Relaxed surfaces of Co2TiIn (Fm-3m)

Miller indices refer to the conventional cell with roughly a = 6.1 Å. A slab's termination, or an adsorbate's site, needn't be the most stable one. Unless it was free, the lattice is the bulk crystal's, which may come from another functional.

A (110) slab (12 Co, 6 In and 6 Ti atoms), relaxed in r2SCAN:
24
Lattice="4.3451 0 0 0 5.9454 0 0 0 25.5629" pbc="T T F"
In 2.173 2.972 7.121
Co 0 1.489 7.432
Co 0 4.457 7.432
Ti 2.173 5.945 7.513
Co 2.173 1.512 9.485
Ti 0 2.973 9.493
Co 2.173 4.434 9.484
In 0 0 9.568
Ti 2.173 0 11.689
Co 0 1.494 11.713
In 2.173 2.973 11.684
Co 0 4.452 11.713
In 0 0 13.879
Co 2.173 1.479 13.85
Ti 0 2.973 13.873
Co 2.173 4.466 13.85
In 2.173 2.972 15.995
Ti 2.173 0 16.07
Co 0 1.461 16.078
Co 0 4.484 16.078
Ti 0 2.973 18.05
Co 2.173 1.484 18.13
Co 2.173 4.461 18.131
In 0 0.001 18.442

A (311) slab (24 Co, 12 In and 12 Ti atoms, net moment 2.1 μB), relaxed in r2SCAN:
48
Lattice="7.364 0 0 -2.2363 8.2528 0 0 0 25.7823" pbc="T T F"
In -0.973 6.357 7.285
Co -0.346 2.078 7.849
Co 3.961 5.784 8.093
Ti 2.102 0.796 8.422
Ti 1.38 4.975 8.44
Co -1.074 4.193 8.79
Co 5.09 8.09 8.781
In 3.771 3.345 8.99
In 2.519 7.703 9
Co 1.226 2.736 9.627
Co 0.125 6.841 9.668
Ti 6.093 1.924 10.095
Ti 4.976 6.03 10.184
Co 3.549 1.199 10.531
Co 2.513 5.326 10.556
In 1.077 0.447 11.075
In 0.015 4.588 11.092
Co 4.866 3.812 11.48
Co 3.727 7.938 11.484
Ti 2.418 3.091 11.941
Ti 1.297 7.218 11.95
Co -0.1 2.341 12.42
Co -1.192 6.469 12.47
In 4.787 1.593 12.868
In 3.695 5.72 12.915
Co 2.31 0.843 13.312
Co 1.218 4.971 13.362
Ti 7.185 0.094 13.832
Ti 6.064 4.222 13.841
Co 3.616 3.5 14.302
Co 2.519 7.627 14.299
In 1.103 2.724 14.691
In 0.041 6.866 14.707
Co 5.969 1.986 15.226
Co 4.933 6.113 15.251
Ti 3.506 1.282 15.598
Ti 2.389 5.388 15.687
Co 0.993 0.471 16.115
Co -0.108 4.577 16.155
In 4.711 3.968 16.793
In 3.727 7.862 16.782
Co 2.192 3.119 16.992
Co 1.156 7.476 17.001
Ti -0.262 2.337 17.343
Ti -0.984 6.516 17.36
Co 4.521 1.528 17.689
Co 1.464 5.234 17.933
In 2.091 0.956 18.497

A (331) slab (32 Co, 16 In and 16 Ti atoms, net moment 0.1 μB), relaxed in r2SCAN:
64
Lattice="4.3451 0 0 0 18.358 0 0 0 25.9578" pbc="T T F"
Ti 0 14.435 7.645
In 0 17.414 7.819
Co 0 6.945 7.931
In 2.173 8.308 7.914
Co 2.173 15.938 7.874
Co 0 9.688 8.449
Co 2.173 0.38 8.496
Ti 0 1.799 8.927
Ti 2.173 11.08 8.881
Co 2.173 3.239 9.175
Co 0 12.481 9.174
In 0 4.727 9.309
In 2.173 13.888 9.423
Co 2.173 6.231 9.732
Co 0 15.395 9.777
Ti 0 7.647 10.135
Ti 2.173 16.813 10.16
Co 2.173 9.115 10.516
Co 0 18.23 10.482
In 2.173 1.326 10.918
In 0 10.519 10.911
Co 0 2.805 11.226
Co 2.173 11.974 11.229
Ti 2.173 4.247 11.546
Ti 0 13.419 11.571
Co 0 5.645 11.881
Co 2.173 14.848 11.921
In 2.173 7.108 12.239
In 0 16.294 12.27
Co 0 8.553 12.635
Co 2.173 17.717 12.629
Ti 0 0.837 12.974
Ti 2.173 10.004 12.983
Co 2.173 2.289 13.323
Co 0 11.482 13.329
In 0 3.734 13.719
In 2.173 12.905 13.688
Co 0 14.351 14.037
Co 2.173 5.197 14.077
Ti 0 6.594 14.411
Ti 2.173 15.781 14.387
Co 2.173 8.037 14.731
Co 0 17.226 14.729
In 2.173 0.323 15.047
In 0 9.516 15.04
Co 0 1.727 15.441
Co 2.173 10.969 15.476
Ti 2.173 3.194 15.823
Ti 0 12.387 15.797
Co 0 4.611 16.226
Co 2.173 13.805 16.181
In 0 15.312 16.534
In 2.173 6.115 16.649
Co 0 7.603 16.783
Co 2.173 16.719 16.784
Ti 2.173 9.043 17.031
Ti 0 18.119 17.077
Co 2.173 1.153 17.509
Co 0 10.461 17.462
In 0 2.534 18.044
Co 2.173 3.897 18.027
In 2.173 11.786 18.139
Co 0 13.262 18.084
Ti 2.173 14.765 18.312

A (100) slab (16 Co, 8 In and 8 Ti atoms, net moment 1.7 μB), relaxed in r2SCAN:
32
Lattice="6.145 0 0 0 6.145 0 0 0 26.5909" pbc="T T F"
Co 1.536 1.536 7.561
Co 4.609 1.536 7.561
In 0 3.255 8.674
In 3.072 5.963 8.674
Ti 0 0.177 8.899
Ti 3.072 2.895 8.899
Co 1.536 1.536 10.316
Co 4.609 1.536 10.316
Co 1.536 4.609 10.324
Co 4.609 4.609 10.324
Ti 0 3.075 11.784
In 3.072 3.077 11.826
In 0 6.14 11.826
Ti 3.072 6.142 11.784
Co 1.536 1.536 13.295
Co 4.609 1.536 13.295
Co 1.536 4.609 13.296
Co 4.609 4.609 13.296
Ti 0 0.002 14.807
In 3.072 0.005 14.765
In 0 3.068 14.765
Ti 3.072 3.07 14.807
Co 1.536 1.536 16.267
Co 4.609 1.536 16.267
Co 1.536 4.609 16.275
Co 4.609 4.609 16.275
Ti 0 3.25 17.692
Ti 3.072 5.968 17.692
In 0 0.182 17.917
In 3.072 2.89 17.917
Co 1.536 4.609 19.03
Co 4.609 4.609 19.03
